Relaxed structures: Fm-3m Al(111) on R-3 Zn2SiO4(21-31)

18 cells of Al(111) on 1 of Zn2SiO4(21-31), with [10-1] along [1-10-1]; the film is strained by +3.9% and −1.0% in the plane and −0.9% along its normal. The learned potential PET-MAD placed the film on the substrate, for up to three pairs of terminations. DFT then relaxed up to 6 Å on each side of the interface, with the rest of the substrate held and the rest of the film rigid, and the same atoms of each slab alone.

The interface (Al108O120Si30Zn60), relaxed in r2SCAN+rVV10:
318
Lattice="8.6096 0 0 0.6978 14.738 0 0 0 46.08" pbc="T T F"
O 7.141 8.375 6.605
O 7.817 0.298 6.687
Zn 0.173 2.161 6.94
O 1.213 3.754 6.887
O 4.536 7.956 6.972
O 1.685 13.054 7.011
Zn 6.033 0.001 7.116
Zn 7.267 10.04 7.174
O 5.34 13.546 7.15
Zn 2.918 7.164 7.302
O 7.08 3.221 7.42
O 1.406 8.215 7.435
Zn 7.737 5.022 7.617
Si 5.985 7.808 7.591
Si 0.967 14.278 7.731
Zn 2.54 11.674 7.812
O 6.977 11.639 7.939
O 3.179 5.382 8.028
O 6.326 6.253 8.007
O 1.166 0.851 8.096
Si 1.848 4.433 8.217
Si 5.53 12.406 8.247
O 4.32 11.287 8.292
O 5.834 1.226 8.632
O 0.617 5.411 8.708
O 1.19 10.537 8.682
Si 6.517 2.674 8.857
Si 1.399 8.905 8.872
Zn 4.874 5.455 9.047
O 6.031 8.813 8.965
O 8.85 13.689 9.125
Zn 8.43 11.81 9.284
O 2.215 3.345 9.378
O 5.386 3.646 9.512
Zn 4.411 9.733 9.536
O 2.852 8.619 9.607
Zn 0.981 1.905 9.703
O 5.676 13.022 9.759
O 7.785 2.653 9.895
O 8.885 8.294 9.89
Zn 5.361 0.136 10.148
Zn 8.832 6.402 10.299
Zn 3.809 2.963 10.408
Zn 7.222 9.054 10.504
O 4.868 6.451 10.754
O 7.708 10.918 10.849
O 3.837 1.081 10.884
Zn 3.158 7.333 11.02
Zn 9.055 14.152 11.046
O 1.235 0.616 11.106
O 7.311 5.6 11.199
O 1.815 5.985 11.335
O 4.378 10.481 11.417
O 6.723 0.327 11.501
Zn 7.657 3.726 11.519
Zn 5.048 12.319 11.455
Si 2.686 0.438 11.819
Si 6.092 6.483 11.84
O 3.446 3.97 12.024
O 6.654 7.997 12.046
O 3.657 13.584 12.093
Si 7.938 11.569 12.334
O 9.205 12.607 12.281
O 0.8 3.728 12.428
Si 2.067 4.767 12.375
O 6.348 2.752 12.615
O 3.352 8.339 12.663
O 6.559 12.365 12.685
Si 6.622 1.16 12.89
Si 3.913 9.853 12.868
O 2.548 1.247 13.228
Zn 2.351 12.616 13.185
Zn 4.952 3.995 13.252
O 5.649 5.825 13.274
O 8.212 10.373 13.404
O 2.724 10.751 13.546
O 8.049 0.97 13.67
Zn 0.921 2.216 13.665
Zn 6.873 8.998 13.706
O 5.447 0.521 13.818
O 2.291 5.443 13.849
O 5.16 9.877 13.92
Zn 2.771 7.289 14.192
Zn 6.183 13.375 14.295
Zn 1.185 10.063 14.503
Zn 3.899 1.411 14.606
O 4.38 3.257 14.949
O 2.209 13.561 14.878
O 1.223 8.179 14.979
Zn 5.749 6.484 15.133
O 7.231 7.731 15.128
Zn 9.105 14.44 15.092
O 4.644 12.688 15.252
O 7.766 13.065 15.394
O 1.022 2.876 15.524
Zn 1.718 4.705 15.545
O 4.122 7.454 15.57
Zn 5.017 10.822 15.613
Si 8.658 7.54 15.908
Si 3.455 13.586 15.929
O 3.319 0.361 16.135
O 0.809 11.073 16.113
O 0.322 5.948 16.183
Si 4.603 3.934 16.423
O 5.87 4.972 16.37
O 6.773 10.831 16.517
Si 8.039 11.869 16.464
O 3.711 9.855 16.704
O 8.626 0.704 16.752
O 3.224 4.73 16.774
Si 0.578 2.217 16.957
Si 3.984 8.263 16.979
Zn 7.626 4.981 17.274
O 8.52 8.349 17.317
Zn 2.315 11.098 17.342
O 3.011 12.927 17.363
O 4.877 2.738 17.493
O 7.998 3.115 17.635
Zn 3.538 1.363 17.795
O 5.411 8.072 17.759
Zn 6.893 9.319 17.754
O 2.81 7.624 17.908
O 8.263 12.546 17.938
O 1.824 2.242 18.009
Zn 8.743 14.392 18.281
Zn 2.848 5.74 18.384
Zn 6.459 2.428 18.592
Zn 1.262 8.514 18.695
O 7.483 5.926 18.967
O 1.742 10.36 19.038
O 6.497 0.544 19.068
O 3.896 0.096 19.217
Zn 5.77 6.805 19.181
Zn 3.112 13.587 19.222
O 1.309 5.053 19.341
O 4.431 5.43 19.483
O 6.994 9.979 19.613
Zn 7.691 11.808 19.634
Zn 1.682 3.187 19.702
O 1.485 14.556 19.659
Si 8.729 5.95 20.019
Si 6.021 14.643 19.997
O 6.083 3.438 20.202
O 0.681 7.464 20.224
O 6.295 13.051 20.272
Si 1.966 11.036 20.512
O 3.233 12.075 20.459
O 3.438 3.196 20.606
Si 4.704 4.234 20.553
O 0.376 2.219 20.793
O 5.989 7.807 20.841
O 0.587 11.833 20.863
Si 6.549 9.32 21.047
Si 0.652 0.631 21.062
Zn 4.993 12.059 21.348
O 5.186 0.71 21.409
Zn 7.59 3.458 21.45
O 8.284 5.29 21.449
O 2.271 9.846 21.588
O 5.349 10.201 21.732
O 2.09 0.44 21.816
Zn 3.559 1.684 21.815
Zn 0.914 8.486 21.887
O 4.91 4.955 22.004
O 8.793 14.725 21.994
O 7.804 9.359 22.082
Zn 5.373 6.797 22.388
Zn 8.847 12.847 22.468
Zn 6.543 0.858 22.776
Zn 3.829 9.541 22.763
O 4.879 13.007 23.04
O 7.09 2.664 23.157
Zn 3.196 13.915 23.208
Zn 8.408 5.977 23.303
O 1.258 7.25 23.339
O 3.851 7.654 23.318
O 7.318 12.187 23.441
O 1.869 12.542 23.485
O 3.579 2.448 23.625
Zn 4.254 4.248 23.66
O 6.775 6.962 23.717
Zn 7.617 10.316 23.766
Si 6.099 13.039 24.112
Si 2.637 6.985 24.183
O 6.643 14.57 24.314
O 2.861 5.384 24.43
O 3.466 10.541 24.384
O 8.566 4.444 24.472
Si 7.261 3.471 24.567
O 0.825 10.356 24.57
Si 2.096 11.393 24.613
O 5.893 4.348 24.729
O 2.751 0.259 24.817
O 6.261 9.356 24.774
Si 3.258 1.785 25.07
Si 6.576 7.784 25.096
O 5.645 12.363 25.528
Zn 1.524 4.531 25.72
O 2.398 7.659 25.663
O 7.457 2.407 25.797
Zn 4.838 10.323 25.789
O 2.102 2.578 25.92
Zn 0.895 9.004 25.932
Zn 6.264 0.711 25.986
O 4.584 1.921 26.024
O 5.386 7.176 26.037
O 7.972 7.655 25.958
O 2.259 12.21 26.027
Zn 5.207 5.084 26.333
Zn 2.447 14.258 26.262
Al 5.628 12.469 27.331
Al 2.417 7.361 27.485
Al 7.71 2.509 27.625
Al 4.746 2.346 27.825
Al 1.886 2.405 27.772
Al 8.087 7.429 27.804
Al 2.442 12.121 27.848
Al 5.182 7.379 27.868
Al 0.791 5.038 28.113
Al 3.935 9.861 28.138
Al 0.377 0.07 28.207
Al 3.553 4.925 28.166
Al 6.708 9.944 28.177
Al 8.245 12.225 28.225
Al 6.672 4.934 28.332
Al 0.973 9.788 28.273
Al 4.084 14.567 28.277
Al 6.956 14.701 28.297
Al 6.345 3.133 30.327
Al 0.617 3.174 30.317
Al 3.483 3.152 30.32
Al 3.731 8.07 30.342
Al 6.629 8.052 30.311
Al 1.952 0.74 30.408
Al 4.812 0.747 30.439
Al 2.217 5.648 30.415
Al 5.079 5.647 30.409
Al 0.891 8.064 30.354
Al 5.313 10.546 30.419
Al 2.458 10.562 30.423
Al 1.151 13.006 30.405
Al 3.964 12.953 30.399
Al 7.691 0.744 30.462
Al 8.009 5.674 30.486
Al 8.171 10.55 30.472
Al 6.807 12.987 30.451
Al 0.564 1.51 32.688
Al 3.434 1.51 32.688
Al 6.303 1.51 32.688
Al 2.115 3.966 32.688
Al 4.985 3.966 32.688
Al 7.855 3.966 32.688
Al 0.796 6.422 32.688
Al 3.666 6.422 32.688
Al 6.536 6.422 32.688
Al 2.348 8.879 32.688
Al 5.217 8.879 32.688
Al 8.087 8.879 32.688
Al 1.029 11.335 32.688
Al 3.899 11.335 32.688
Al 6.769 11.335 32.688
Al 2.58 13.791 32.688
Al 5.45 13.791 32.688
Al 8.32 13.791 32.688
Al 2.037 2.329 34.964
Al 4.907 2.329 34.964
Al 7.777 2.329 34.964
Al 0.719 4.785 34.964
Al 3.589 4.785 34.964
Al 6.458 4.785 34.964
Al 2.27 7.241 34.964
Al 5.14 7.241 34.964
Al 8.01 7.241 34.964
Al 0.951 9.697 34.964
Al 3.821 9.697 34.964
Al 6.691 9.697 34.964
Al 2.503 12.154 34.964
Al 5.372 12.154 34.964
Al 8.242 12.154 34.964
Al 1.184 14.61 34.964
Al 4.054 14.61 34.964
Al 6.924 14.61 34.964
Al 1.932 0.683 37.234
Al 4.802 0.683 37.234
Al 7.672 0.683 37.234
Al 0.613 3.14 37.234
Al 3.483 3.14 37.234
Al 6.353 3.14 37.234
Al 2.164 5.596 37.234
Al 5.034 5.596 37.234
Al 7.904 5.596 37.234
Al 0.846 8.052 37.234
Al 3.716 8.052 37.234
Al 6.586 8.052 37.234
Al 2.397 10.509 37.234
Al 5.267 10.509 37.234
Al 8.137 10.509 37.234
Al 1.079 12.965 37.234
Al 3.948 12.965 37.234
Al 6.818 12.965 37.234
Al 0.521 1.501 39.534
Al 3.391 1.501 39.534
Al 6.261 1.501 39.534
Al 2.073 3.958 39.534
Al 4.943 3.958 39.534
Al 7.812 3.958 39.534
Al 0.754 6.414 39.534
Al 3.624 6.414 39.534
Al 6.494 6.414 39.534
Al 2.305 8.87 39.534
Al 5.175 8.87 39.534
Al 8.045 8.87 39.534
Al 0.987 11.327 39.534
Al 3.857 11.327 39.534
Al 6.726 11.327 39.534
Al 2.538 13.783 39.534
Al 5.408 13.783 39.534
Al 8.278 13.783 39.534

The strained slab of Fm-3m Al(111) alone (Al108), relaxed in r2SCAN+rVV10:
108
Lattice="8.6096 0 0 0.6978 14.738 0 0 0 25.6" pbc="T T F"
Al 2.071 2.426 7.093
Al 4.941 2.426 7.093
Al 7.811 2.426 7.093
Al 0.752 4.882 7.093
Al 3.622 4.882 7.093
Al 6.492 4.882 7.093
Al 2.304 7.338 7.093
Al 5.174 7.338 7.093
Al 8.043 7.338 7.093
Al 0.985 9.795 7.093
Al 3.855 9.795 7.093
Al 6.725 9.795 7.093
Al 2.536 12.251 7.093
Al 5.406 12.251 7.093
Al 8.276 12.251 7.093
Al 1.218 14.707 7.093
Al 4.088 14.707 7.093
Al 6.958 14.707 7.093
Al 1.984 0.791 9.392
Al 4.854 0.791 9.392
Al 7.723 0.791 9.392
Al 0.665 3.247 9.392
Al 3.535 3.247 9.392
Al 6.405 3.247 9.392
Al 2.216 5.704 9.392
Al 5.086 5.704 9.392
Al 7.956 5.704 9.392
Al 0.898 8.16 9.392
Al 3.768 8.16 9.392
Al 6.637 8.16 9.392
Al 2.449 10.616 9.392
Al 5.319 10.616 9.392
Al 8.189 10.616 9.392
Al 1.13 13.073 9.392
Al 4 13.073 9.392
Al 6.87 13.073 9.392
Al 0.553 1.606 11.661
Al 3.423 1.606 11.661
Al 6.293 1.606 11.661
Al 2.104 4.062 11.661
Al 4.974 4.062 11.661
Al 7.844 4.062 11.661
Al 0.786 6.519 11.661
Al 3.656 6.519 11.661
Al 6.526 6.519 11.661
Al 2.337 8.975 11.661
Al 5.207 8.975 11.661
Al 8.077 8.975 11.661
Al 1.018 11.431 11.661
Al 3.888 11.431 11.661
Al 6.758 11.431 11.661
Al 2.57 13.887 11.661
Al 5.44 13.887 11.661
Al 8.309 13.887 11.661
Al 2.027 2.425 13.937
Al 4.897 2.425 13.937
Al 7.767 2.425 13.937
Al 0.708 4.881 13.937
Al 3.578 4.881 13.937
Al 6.448 4.881 13.937
Al 2.26 7.337 13.937
Al 5.13 7.337 13.937
Al 7.999 7.337 13.937
Al 0.941 9.794 13.937
Al 3.811 9.794 13.937
Al 6.681 9.794 13.937
Al 2.492 12.25 13.937
Al 5.362 12.25 13.937
Al 8.232 12.25 13.937
Al 1.174 14.706 13.937
Al 4.044 14.706 13.937
Al 6.913 14.706 13.937
Al 1.922 0.779 16.207
Al 4.792 0.779 16.207
Al 7.661 0.779 16.207
Al 0.603 3.236 16.207
Al 3.473 3.236 16.207
Al 6.343 3.236 16.207
Al 2.154 5.692 16.207
Al 5.024 5.692 16.207
Al 7.894 5.692 16.207
Al 0.836 8.149 16.207
Al 3.706 8.149 16.207
Al 6.575 8.149 16.207
Al 2.387 10.605 16.207
Al 5.257 10.605 16.207
Al 8.127 10.605 16.207
Al 1.068 13.061 16.207
Al 3.938 13.061 16.207
Al 6.808 13.061 16.207
Al 0.511 1.597 18.507
Al 3.381 1.597 18.507
Al 6.251 1.597 18.507
Al 2.062 4.054 18.507
Al 4.932 4.054 18.507
Al 7.802 4.054 18.507
Al 0.744 6.51 18.507
Al 3.614 6.51 18.507
Al 6.484 6.51 18.507
Al 2.295 8.966 18.507
Al 5.165 8.966 18.507
Al 8.035 8.966 18.507
Al 0.976 11.423 18.507
Al 3.846 11.423 18.507
Al 6.716 11.423 18.507
Al 2.528 13.879 18.507
Al 5.397 13.879 18.507
Al 8.267 13.879 18.507
